Relaxed structures: amorphous SiO2/HfO2 with an oxide layer of 50% Be and 50% Ta

Each slab has the added oxide between SiO2 below and HfO2 above. Learned potentials melted, quenched and relaxed it. DFT then relaxed only its middle, for up to 12 steps.

A slab (Be4Hf24O110Si24Ta4), relaxed in r2SCAN:
166
Lattice="10.5 0 0 0 10.5 0 0 0 29" pbc="T T F"
O 9.89 1.242 5.332
O 2.17 0.05 5.372
O 4.675 0.869 5.397
O 7.197 1.579 5.574
O 4.207 8.718 5.734
O 5.341 3.475 5.853
Si 0.76 0.581 6.025
Si 3.661 10.243 6.002
Si 5.706 1.906 6.117
O 4.379 6.017 6.111
O 2.787 3.875 6.214
Si 8.631 1.666 6.325
Si 4.265 4.461 6.566
Si 4.683 7.5 6.724
O 0.191 9.733 6.731
O 8.65 3.185 6.914
O 0.354 4.46 6.882
O 1.183 1.843 6.95
O 6.298 7.531 6.986
Si 1.56 3.396 7.161
O 8.454 5.859 7.289
Si 9.352 4.511 7.518
O 8.646 0.603 7.567
O 3.704 10.429 7.627
O 5.608 1.663 7.734
Si 7.62 7.162 7.873
O 8.622 8.437 7.87
Si 9.533 9.768 7.874
O 3.813 7.754 8.08
O 4.452 4.374 8.191
Si 4.726 0.668 8.657
O 2.054 3.38 8.707
O 9.582 4.357 9.114
Si 3.214 4.412 9.278
O 10.27 9.774 9.329
O 7.601 6.46 9.416
Si 3.294 7.443 9.529
O 5.44 10.006 9.515
O 2.725 5.929 9.563
O 2.165 8.585 9.602
O 3.819 1.447 9.77
Si 8.471 5.202 10.114
Si 0.749 8.891 10.263
O 0.185 7.424 10.626
O 4.499 7.717 10.574
O 3.556 3.796 10.72
O 7.521 4.032 10.714
Si 4.998 9.248 10.924
Si 3.141 2.244 10.979
O 1.522 2.058 11.185
O 9.182 5.697 11.498
O 7.177 1.691 11.742
O 1.078 9.632 11.664
O 3.782 9.907 11.719
O 6.354 9.328 11.774
O 9.598 2.904 12.026
Si 7.933 3.141 12.018
Si 10.433 6.577 11.988
Si 0.5 2.257 12.448
Be 2.49 9.683 12.372
O 3.703 2.02 12.512
O 1.123 5.632 12.609
O 8.827 9.755 12.559
Ta 7.21 0.176 12.856
O 10.233 7.631 13.205
O 0.323 0.947 13.341
O 7.43 3.689 13.423
Ta 10.435 9.524 13.494
O 1.471 3.151 13.558
Si 3.087 2.792 13.764
O 2.059 9.383 13.864
O 3.539 4.378 14.037
O 8.212 1.285 14.249
O 5.998 10.438 14.237
Ta 1.724 5.27 14.424
Be 7.623 2.767 14.633
O 2.349 6.971 14.696
Si 2.667 8.531 15.12
O 3.624 2.229 15.164
O 10.472 5.138 15.184
O 9.899 9.722 15.238
O 4.197 8.742 15.388
O 5.561 5.443 15.6
O 8.789 3.104 15.718
O 6.289 2.745 15.767
Ta 4.73 3.741 15.828
O 6.866 7.822 15.857
Hf 9.314 1.007 15.974
Hf 5.88 9.565 16.031
Si 9.344 4.524 16.18
O 2.329 4.795 16.33
O 0.613 1.856 16.423
O 8.147 5.581 16.389
Si 6.695 6.332 16.387
O 1.828 8.832 16.448
O 7.504 0.328 16.652
O 4.989 0.621 17.384
O 4.702 3.502 17.665
O 10.065 4.275 17.671
Hf 6.617 1.792 17.849
O 6.165 6.216 17.961
O 5.521 8.767 17.983
O 10.398 10.361 17.997
Hf 1.502 5.191 18.117
O 0.549 7.032 18.175
Hf 1.079 1.673 18.254
O 8.782 1.832 18.274
Hf 1.415 8.939 18.329
O 2.466 0.331 18.683
O 7.141 3.575 18.809
O 2.151 3.319 18.885
Be 6.756 5.116 19.04
O 3.218 5.691 18.984
Be 6.749 9.099 19.034
O 8.223 8.557 19.146
Hf 4.421 10.338 19.144
O 6.996 0.223 19.225
Hf 4.706 7.126 19.235
O 3.199 8.488 19.152
Hf 9.048 0.017 19.497
Hf 9.089 3.661 19.461
Hf 4.045 3.694 19.552
O 8.174 5.566 19.578
Hf 9.516 7.037 19.587
O 4.969 1.853 19.81
O 10.44 1.834 20.01
O 0.17 5.188 19.993
O 5.454 5.225 20.049
O 0.114 8.849 20.051
O 5.621 8.752 20.178
O 4.139 0.048 21.671
O 9.389 0.046 21.664
O 4.148 3.542 21.67
O 9.399 3.535 21.666
O 9.393 7.045 21.666
O 4.141 7.051 21.674
O 1.417 0.046 21.865
O 6.667 0.044 21.866
O 1.426 3.543 21.858
O 6.676 3.543 21.858
O 1.419 7.045 21.865
O 6.668 7.046 21.867
Hf 0.31 5.291 22.149
Hf 0.305 1.795 22.15
Hf 5.554 1.795 22.153
Hf 5.559 5.292 22.154
Hf 0.304 8.796 22.151
Hf 5.552 8.796 22.159
Hf 8.143 3.54 23.249
Hf 2.888 0.046 23.255
Hf 8.14 0.044 23.251
Hf 2.892 3.543 23.252
Hf 2.89 7.045 23.256
Hf 8.143 7.043 23.251
O 4.183 1.796 23.627
O 9.433 1.79 23.624
O 4.186 5.294 23.623
O 9.437 5.289 23.617
O 4.181 8.8 23.631
O 9.433 8.795 23.621
O 1.74 1.798 23.68
O 6.993 1.796 23.679
O 1.746 5.292 23.678
O 6.998 5.291 23.679
O 1.741 8.796 23.678
O 6.993 8.794 23.681

A slab (Be4Hf24O110Si24Ta4), relaxed in r2SCAN:
166
Lattice="10.5 0 0 0 10.5 0 0 0 29" pbc="T T F"
O 2.688 8.373 5.379
O 5.634 8.903 5.419
O 8.114 7.74 5.476
O 8.917 5.226 5.711
O 0.233 7.231 5.701
O 9.83 2.774 5.924
O 2.514 5.866 6.049
O 7.098 3.295 6.128
Si 9.237 6.753 6.139
Si 4.132 8.754 6.081
O 1.936 1.716 6.199
Si 1.753 7.309 6.226
Si 7.04 8.724 6.223
O 4.581 2.198 6.389
Si 8.638 3.799 6.425
O 4.945 4.82 6.37
O 7.721 10.191 6.442
O 3.812 10.216 6.689
O 10.269 0.332 6.795
Si 0.407 1.832 6.751
Si 5.612 3.394 6.793
Si 3.354 1.25 6.9
Si 3.883 5.871 6.944
O 4.424 7.41 6.969
Si 8.854 0.055 7.555
O 6.888 8.104 7.745
O 9.16 6.843 7.762
O 1.863 7.658 7.846
O 8.757 3.938 8.052
O 0.353 2.418 8.289
O 8.46 1.379 8.405
O 5.71 3.415 8.397
O 3.043 1.366 8.469
O 3.432 5.638 8.499
Si 8.254 7.881 8.617
O 9.001 9.326 8.599
Si 9.342 2.672 8.883
Si 2.546 6.866 9.124
O 1.225 6.427 9.938
Si 5.585 3.3 9.97
Si 3.149 1.613 10.089
O 7.978 7.494 10.142
O 3.582 7.532 10.193
O 4.724 1.968 10.315
O 9.515 2.693 10.473
O 7.099 3.405 10.494
O 4.784 4.477 10.719
O 2.124 2.711 10.751
O 2.869 0.301 11.07
Si 8.243 2.817 11.457
Si 0.861 6.398 11.512
Si 8.338 7.354 11.722
O 9.967 7.125 11.826
Si 3.645 7.29 11.805
O 0.865 4.838 11.908
O 7.608 1.524 12.15
Si 1.75 3.497 12.155
Si 4.619 4.552 12.334
O 7.569 6.112 12.332
O 2.101 7.138 12.273
O 4.309 8.669 12.369
O 4.52 6.159 12.534
O 7.915 8.68 12.594
O 8.752 3.736 12.693
O 3.205 3.883 12.784
Ta 3.48 10.242 12.779
O 4.895 0.91 12.894
O 5.811 3.776 13.12
Be 8.172 5.09 13.198
O 0.872 2.74 13.293
Hf 6.438 1.937 13.671
O 1.919 9.557 13.712
Si 7.587 8.974 14.164
O 7.668 0.078 14.473
Hf 9.885 3.346 14.533
O 8.902 5.2 14.561
O 0.736 7.289 14.716
O 6.068 8.637 14.657
O 3.996 10.356 14.944
O 7.986 2.458 14.96
Si 1.727 8.526 14.962
O 8.593 8.145 15.11
Be 8.6 1.047 15.182
O 4.706 2.333 15.211
Be 3.64 1.232 15.502
O 10.101 1.352 15.464
O 3.19 7.901 15.473
Hf 9.657 6.629 15.706
O 3.514 5.157 15.833
O 0.402 4.427 15.961
O 6.263 4.878 16.12
Ta 4.907 9.117 16.106
O 2.328 1.395 16.228
Be 3.654 6.62 16.324
O 1.13 9.341 16.28
Ta 4.716 3.795 16.389
O 5.296 7.201 16.767
Ta 0.738 0.898 16.952
O 5.95 10.302 17.104
Si 6.467 6.063 17.238
O 8.051 6.443 17.421
O 0.268 6.762 17.448
Hf 1.56 4.771 17.535
O 8.797 0.039 17.635
O 3.559 9.389 17.645
O 3.2 3.496 17.68
O 5.558 2.739 17.805
O 2.848 6.545 17.819
O 8.236 2.911 17.884
O 0.506 2.439 18.03
Hf 7.178 1.281 18.159
Hf 1.679 8.343 18.155
O 5.705 5.47 18.548
O 0.85 10.291 18.571
O 0.302 4.822 19.084
Hf 9.395 6.516 19.235
Hf 9.493 3.182 19.319
Hf 4.221 2.799 19.394
Hf 4.282 6.596 19.429
Hf 9.502 9.809 19.392
Hf 4.528 9.897 19.403
O 0.252 8.092 19.536
O 5.483 8.21 19.483
O 5.751 1.036 19.59
O 3.148 1.222 19.797
O 8.309 8.218 19.788
O 2.941 8.275 19.846
O 8.526 1.225 19.854
O 3.349 4.703 19.899
O 8.392 4.82 19.879
O 4.267 2.988 21.492
O 9.518 2.981 21.495
O 4.273 6.481 21.492
O 9.522 6.483 21.492
O 4.272 9.979 21.495
O 9.521 9.98 21.494
O 1.742 2.982 21.69
O 6.992 2.982 21.689
O 1.748 6.484 21.684
O 6.997 6.483 21.691
O 1.745 9.982 21.69
O 6.995 9.981 21.686
Hf 2.858 1.232 21.979
Hf 8.109 1.232 21.978
Hf 2.86 4.733 21.976
Hf 8.109 4.732 21.978
Hf 2.864 8.233 21.978
Hf 8.113 8.232 21.979
Hf 0.272 2.981 23.078
Hf 5.521 2.982 23.076
Hf 0.279 6.482 23.074
Hf 5.526 6.482 23.078
Hf 0.276 9.98 23.078
Hf 5.529 9.98 23.076
O 4.232 1.238 23.447
O 9.482 4.735 23.449
O 1.422 1.231 23.505
O 6.672 1.23 23.501
O 9.481 1.233 23.451
O 1.422 4.732 23.5
O 4.229 4.735 23.453
O 6.671 4.731 23.503
O 1.428 8.23 23.501
O 4.237 8.231 23.452
O 6.678 8.233 23.504
O 9.488 8.233 23.452

A slab (Be4Hf24O110Si24Ta4), relaxed in r2SCAN:
166
Lattice="10.5 0 0 0 10.5 0 0 0 29" pbc="T T F"
O 8.064 9.692 5.308
O 6.904 7.275 5.549
O 8.141 2.042 5.749
O 1.685 6.778 5.819
O 9.667 7.594 5.823
O 1.143 9.414 5.813
O 4.306 6.373 5.945
Si 8.178 8.204 6.013
O 1.596 1.596 6.127
O 2.412 4.269 6.187
Si 8.206 0.493 6.303
Si 0.683 7.931 6.347
O 10.346 3.455 6.501
Si 2.838 5.842 6.472
Si 5.647 7.048 6.601
Si 0.858 0.258 6.694
O 9.749 0.4 6.817
Si 1.409 3.101 6.76
Si 8.802 3.103 6.826
O 8.108 4.556 7
O 5.395 8.51 7.33
O 6.993 0.261 7.397
O 7.948 8.412 7.634
O 6.148 6.028 7.749
O 0.767 7.976 7.977
O 2.857 6.079 8.066
Si 6.639 9.309 8.066
O 8.52 2.298 8.222
O 1.36 10.481 8.217
O 1.627 2.932 8.347
Si 7.375 5.182 8.318
O 8.613 5.862 9.101
Si 0.899 9.18 9.068
O 6.852 3.969 9.252
Si 2.897 6.997 9.464
Si 7.615 2.566 9.556
O 2.251 8.485 9.717
O 6.503 9.388 9.68
O 4.492 7.139 9.774
Si 1.694 2.976 9.948
O 6.355 1.711 10.1
O 10.183 9.458 10.055
O 1.75 1.461 10.521
O 3.021 3.735 10.514
O 0.407 3.696 10.632
O 2.236 6.121 10.668
Si 8.457 6.051 10.697
O 8.654 2.395 10.789
O 6.888 6.393 10.831
Si 5.352 6.807 11.1
O 9.586 7.099 11.094
Si 6.632 9.312 11.32
Si 9.674 8.668 11.383
O 4.173 1.476 11.459
Si 3.062 5.024 11.516
Si 5.75 1.555 11.596
Si 9.607 3.443 11.566
O 8.737 4.796 11.651
O 8.177 9.114 11.735
Si 2.663 1.084 11.799
O 4.58 5.563 11.803
O 5.602 8.198 11.902
O 6.262 0.141 12.143
O 2.508 10.049 12.135
O 0.192 8.881 12.58
O 6.131 2.648 12.776
O 2.471 4.591 12.969
O 2.187 1.947 13.075
O 9.901 2.993 13.078
O 2.602 7.658 13.08
Si 1.749 9.013 13.111
Si 2.526 3.266 13.92
Be 3.192 7.138 14.349
O 4.035 3.123 14.533
O 4.671 6.625 14.562
O 1.517 9.516 14.62
Ta 5.911 2.879 14.661
O 7.781 7.091 14.863
O 7.848 2.235 14.959
Hf 9.991 2.933 15.028
O 1.427 3.351 15.085
O 8.038 9.683 15.066
Be 8.76 8.253 15.181
Be 1.083 8.334 15.429
O 6.189 4.53 15.542
Ta 6.175 6.568 15.585
O 2.2 7.217 15.598
O 5.733 1.364 15.834
O 10.103 8.145 16.014
Ta 7.779 0.602 16.099
O 9.726 1.232 16.166
O 9.68 4.485 16.231
O 5.739 8.215 16.426
Be 2.266 6.334 16.765
O 6.586 0.081 17.665
O 1.079 6.035 17.726
O 6.219 6.129 17.743
O 3.604 6.277 17.667
O 8.879 10 17.75
O 3.66 2.954 17.781
O 0.837 2.945 17.94
O 3.92 9.876 17.939
Hf 4.871 1.251 18.046
O 8.902 2.854 18.04
O 6.154 2.962 18.009
O 9.072 6.381 18.01
O 0.938 9.903 17.992
Ta 9.976 4.581 18.08
Hf 4.746 8.051 18.107
Hf 10.037 8.252 18.061
Hf 10.165 1.161 18.236
Hf 4.85 4.552 18.262
Hf 2.238 2.903 19.377
Hf 7.52 6.408 19.371
Hf 2.338 9.911 19.402
Hf 7.485 9.99 19.403
O 3.371 1.187 19.537
Hf 7.489 2.867 19.477
Hf 2.14 6.326 19.461
O 8.533 8.232 19.52
O 8.581 4.648 19.596
O 3.252 8.047 19.579
O 8.663 1.097 19.731
O 3.364 4.65 19.676
O 6.03 8.178 19.677
O 0.746 4.663 19.842
O 0.736 7.969 19.773
O 6.024 1.123 19.86
O 0.897 1.169 19.883
O 6.056 4.697 19.897
O 1.927 2.892 21.517
O 7.182 2.888 21.525
O 1.931 6.387 21.517
O 7.182 6.382 21.522
O 1.927 9.885 21.516
O 7.176 9.891 21.524
O 4.652 2.888 21.71
O 9.903 2.892 21.721
O 4.655 6.388 21.719
O 9.903 6.391 21.714
O 4.651 9.891 21.719
O 9.897 9.888 21.709
Hf 0.512 1.138 21.997
Hf 5.767 1.14 22.008
Hf 0.518 4.642 22.002
Hf 5.769 4.637 22.005
Hf 0.516 8.142 21.999
Hf 5.765 8.139 22.005
Hf 3.179 2.887 23.101
Hf 8.431 2.889 23.112
Hf 3.179 6.387 23.105
Hf 8.432 6.388 23.107
Hf 3.176 9.888 23.104
Hf 8.43 9.887 23.106
O 1.88 1.138 23.47
O 4.321 1.143 23.529
O 7.133 1.142 23.484
O 9.575 1.134 23.525
O 1.881 4.643 23.48
O 4.323 4.634 23.524
O 7.133 4.638 23.483
O 9.577 4.643 23.53
O 1.884 8.14 23.474
O 4.325 8.137 23.529
O 7.136 8.138 23.475
O 9.578 8.141 23.527

A slab (Be4Hf24O110Si24Ta4), relaxed in r2SCAN:
166
Lattice="10.5 0 0 0 10.5 0 0 0 29" pbc="T T F"
O 3.106 8.949 5.366
O 0.48 10.253 5.395
O 5.95 8.423 5.517
O 4.925 0.256 5.847
Si 4.584 9.181 6.044
O 8.492 9.428 5.954
O 8.967 1.576 6.096
Si 1.683 9.349 6.089
O 7.892 6.78 6.192
Si 9.61 0.079 6.274
Si 7.364 8.308 6.362
O 0.907 7.991 6.483
O 6.48 2.259 6.61
O 8.209 4.13 6.786
O 10.202 5.732 6.905
Si 8.014 2.541 7.018
Si 5.309 1.259 7.051
Si 8.597 5.654 7.136
O 3.987 2.076 7.419
O 2.145 10.183 7.401
Si 0.682 6.831 7.561
O 4.511 8.769 7.638
O 10.131 0.107 7.831
O 2.105 6.207 7.933
O 7.072 8.589 7.945
O 5.833 0.377 8.314
Si 1.116 0.447 8.394
O 1.533 2.036 8.379
O 8.243 2.182 8.589
Si 3.064 2.583 8.617
Si 5.747 9.278 8.584
O 3.358 4.165 8.685
O 8.265 6.064 8.686
O 0.012 7.313 8.966
Si 2.675 5.5 9.252
Si 9.079 6.998 9.782
O 1.311 10.325 9.857
O 3.453 1.788 9.959
O 3.698 6.407 10.116
O 5.623 8.873 10.118
Si 8.55 2.085 10.219
O 1.47 5.06 10.232
O 8.282 8.262 10.405
O 7.292 1.159 10.581
O 8.603 3.59 10.793
Be 7.046 8.961 10.881
O 9.348 6.066 11.104
O 9.697 1.333 11.235
O 2.09 8.19 11.204
Si 1.972 9.791 11.213
Si 3.214 7.076 11.516
Be 4.838 9.317 11.534
O 3.504 10.353 11.481
Si 3.583 1.86 11.572
O 2.908 3.441 11.703
O 5.165 1.933 11.829
Si 1.773 4.588 11.765
Si 9.267 4.641 11.842
Si 6.478 1.031 11.944
O 6.284 9.91 12.07
O 4.478 7.812 12.228
O 0.283 4.214 12.28
O 2.513 5.929 12.444
O 0.972 10.269 12.386
Si 10.123 0.625 12.673
O 7.266 1.807 13.137
O 3.072 1.629 13.178
O 8.416 4.658 13.234
Be 5.447 7.269 13.401
O 9.021 10.145 13.439
O 6.144 5.931 13.53
O 10.476 1.52 14.027
O 2.01 4.164 14.154
Si 7.459 5.463 14.277
O 5.582 0.492 14.526
Ta 3.383 2.835 14.544
O 5.659 8.255 14.471
Si 6.474 1.849 14.563
O 5.311 2.972 14.696
O 8.494 6.798 14.666
O 1.053 7.08 15.081
Be 0.997 1.276 15.175
Hf 8.889 0.167 15.341
Si 5.557 9.567 15.299
Ta 1.887 5.428 15.53
O 7.695 1.746 15.625
O 2.362 1.856 15.661
O 7.33 4.798 15.767
Ta 9.798 6.909 15.919
O 3.563 4.599 16.007
O 0.17 4.91 16.077
O 4.166 9.621 16.125
O 7.107 9.655 16.073
O 0.263 0.342 16.176
O 9.697 8.65 16.578
O 1.989 5.95 17.616
O 9.151 6.14 17.621
O 5.43 3.297 17.709
Hf 7.097 4.434 17.744
O 1.906 8.666 17.732
O 9.007 3.409 17.827
O 8.942 0.311 17.9
O 2.023 0.58 17.942
O 5.462 0.606 17.912
O 1.935 3.43 17.927
O 5.475 5.799 17.867
O 5.491 8.571 18.005
Hf 3.748 9.748 18.042
Ta 0.427 9.947 17.959
Hf 3.798 4.502 18.084
Hf 7.043 9.874 18.129
Hf 0.204 4.413 18.206
O 0.04 8.333 19.221
Hf 8.911 1.913 19.315
Hf 5.485 7.117 19.336
Hf 1.956 7.213 19.258
Hf 2.029 1.962 19.397
Hf 5.466 1.963 19.366
O 7.212 3.034 19.444
Hf 8.96 7.072 19.438
O 7.464 8.317 19.382
O 3.646 8.253 19.532
O 3.754 3.081 19.604
O 0.252 0.433 19.696
O 0.181 2.962 19.663
O 7.311 5.734 19.694
O 3.657 5.776 19.744
O 3.735 0.535 19.822
O 7.216 0.548 19.838
O 0.253 5.756 19.776
O 1.978 1.642 21.454
O 5.479 1.642 21.458
O 8.979 1.643 21.458
O 1.98 6.894 21.463
O 5.479 6.89 21.461
O 8.983 6.894 21.46
O 1.983 4.367 21.653
O 5.482 4.363 21.654
O 8.983 4.367 21.658
O 1.983 9.615 21.656
O 5.483 9.613 21.652
O 8.981 9.615 21.654
Hf 0.231 0.23 21.939
Hf 3.733 0.228 21.938
Hf 7.233 0.23 21.941
Hf 0.232 5.482 21.945
Hf 3.733 5.481 21.943
Hf 7.232 5.479 21.943
Hf 1.982 2.892 23.04
Hf 5.481 2.891 23.044
Hf 8.982 2.892 23.044
Hf 1.981 8.144 23.048
Hf 5.481 8.143 23.044
Hf 8.981 8.143 23.045
O 0.231 1.597 23.411
O 3.731 1.596 23.409
O 7.232 1.596 23.415
O 0.231 6.848 23.419
O 3.733 6.847 23.416
O 7.232 6.847 23.414
O 0.234 4.037 23.468
O 3.732 4.038 23.468
O 7.23 4.037 23.47
O 0.231 9.29 23.468
O 3.733 9.289 23.469
O 7.23 9.288 23.469

A slab (Be4Hf24O110Si24Ta4), relaxed in r2SCAN:
166
Lattice="10.5 0 0 0 10.5 0 0 0 29" pbc="T T F"
O 5.563 3.87 5.42
O 8.309 4.967 5.434
O 2.836 3.386 5.654
O 0.028 6.51 5.694
O 0.514 9.245 5.81
O 0.252 3.848 5.918
O 1.137 1.319 6.112
Si 7.028 4.199 6.122
Si 9.777 5.136 6.156
O 6.629 0.207 6.314
O 9.182 0.542 6.333
O 7.637 2.713 6.33
Si 4.324 3.213 6.296
O 4.456 1.588 6.425
Si 1.472 2.885 6.391
Si 0.607 7.782 6.524
O 4.326 9.26 6.473
Si 0.201 0.11 6.645
Si 7.81 1.194 6.83
O 2.194 7.564 6.842
Si 5.103 0.162 6.866
O 6.644 5.121 7.417
Si 3.623 8.075 7.413
O 4.559 6.758 7.626
O 4.365 4.037 7.719
O 9.522 5.233 7.743
O 10.154 7.907 7.847
O 1.792 2.909 7.982
Si 5.218 5.362 8.185
O 0.399 10.289 8.266
O 7.838 1.337 8.432
O 5.194 0.178 8.474
O 3.38 8.829 8.838
Si 10.381 8.952 9.079
O 9.823 3.086 9.166
Si 1.047 3.366 9.321
Si 9.602 4.917 9.289
O 0.712 4.928 9.638
Si 4.293 9.985 9.638
Si 8.752 1.842 9.68
O 5.116 5.326 9.776
O 8.983 9.061 9.885
O 8.455 5.386 10.226
O 0.836 8.161 10.153
O 9.77 0.807 10.348
O 3.456 0.649 10.428
O 1.747 2.622 10.487
O 5.333 9.373 10.694
O 7.995 2.543 10.909
Si 3.073 2.022 11.213
O 4.268 3.136 11.171
Si 9.227 10.004 11.219
Si 4.834 4.687 11.264
Si 0.42 7.844 11.736
O 6.293 4.838 11.945
O 7.887 10.322 11.937
O 3.704 5.551 12.034
O 9.662 6.84 12.05
O 6.802 7.627 11.954
Ta 7.83 6.026 12.145
Si 5.611 8.743 12.16
O 10.377 9.342 12.164
Si 8.633 2.654 12.425
O 1.726 7.303 12.497
O 10.079 1.923 12.646
O 4.231 8.049 12.575
O 2.409 1.758 12.668
O 8.892 4.23 12.742
Si 3.23 6.836 12.929
O 0.988 4.03 13.123
Be 7.384 0.096 13.322
Si 1.029 2.441 13.282
O 7.574 1.957 13.442
O 5.894 9.866 13.36
Be 10.189 4.602 13.623
O 7.641 6.077 13.999
O 3.321 6.597 14.511
Be 5.08 10.401 14.645
O 8.278 10.313 14.69
O 0.991 2.005 14.842
O 9.906 4.955 15.123
O 3.73 9.969 15.239
O 5.87 0.848 15.519
Hf 7.444 1.855 15.461
O 3.957 2.754 15.832
O 2.022 4.616 15.786
Hf 8.291 6.011 15.844
O 9.596 7.535 15.754
O 6.52 3.631 15.857
Be 0.612 5.138 16.042
Ta 8.596 9.123 16.1
O 7.097 7.746 16.221
Hf 2.078 2.646 16.319
Hf 2.973 6.372 16.44
O 1.86 8.186 16.514
Si 5.096 3.547 16.613
Ta 3.164 9.556 16.924
O 8.647 2.194 16.99
O 4.667 5.097 17.019
O 4.353 7.918 17.09
O 9.972 9.787 17.246
O 2.141 0.763 17.259
O 0.811 6.013 17.324
O 7.402 9.995 17.364
O 8.429 5.005 17.67
Hf 6.14 8.391 17.965
O 1.377 3.458 18.078
Hf 0.393 8.059 18.123
O 4.738 10.144 18.104
O 5.146 2.957 18.179
O 8.669 7.835 18.342
O 2.913 6.223 18.62
Hf 8.55 2.952 18.77
O 2.061 9.232 18.794
O 6.285 6.635 18.99
Hf 4.995 4.998 19.131
Ta 1.444 5.06 19.122
Hf 8.529 10.323 19.098
Hf 1.365 0.603 19.23
O 9.927 1.434 19.226
O 7.197 1.484 19.313
Hf 8.488 6.079 19.339
Hf 5.087 1.131 19.35
O 0.065 6.6 19.546
O 3.169 1.331 19.695
O 6.887 4.207 19.703
O 9.994 4.188 19.699
O 6.763 9.331 19.731
O 10.278 9.406 19.74
O 3.201 4.168 19.793
O 1.471 0.071 21.315
O 4.976 0.069 21.314
O 8.475 0.072 21.315
O 1.48 5.321 21.328
O 4.979 5.32 21.328
O 8.482 5.326 21.334
O 1.476 2.794 21.519
O 4.979 2.793 21.516
O 8.478 2.798 21.523
O 1.48 8.041 21.511
O 4.978 8.039 21.512
O 8.479 8.044 21.52
Hf 3.228 3.909 21.808
Hf 6.728 3.912 21.813
Hf 10.229 3.912 21.816
Hf 3.229 9.158 21.794
Hf 6.727 9.157 21.798
Hf 10.23 9.16 21.796
Hf 1.475 1.319 22.902
Hf 4.976 1.319 22.901
Hf 8.475 1.319 22.904
Hf 1.481 6.575 22.91
Hf 4.979 6.573 22.911
Hf 8.481 6.576 22.916
O 3.226 0.026 23.266
O 6.725 0.025 23.271
O 10.223 0.025 23.271
O 3.226 2.467 23.332
O 6.725 2.467 23.335
O 10.226 2.466 23.337
O 3.231 5.278 23.283
O 6.729 5.278 23.288
O 10.236 5.279 23.291
O 3.23 7.723 23.331
O 6.727 7.721 23.332
O 10.233 7.722 23.33
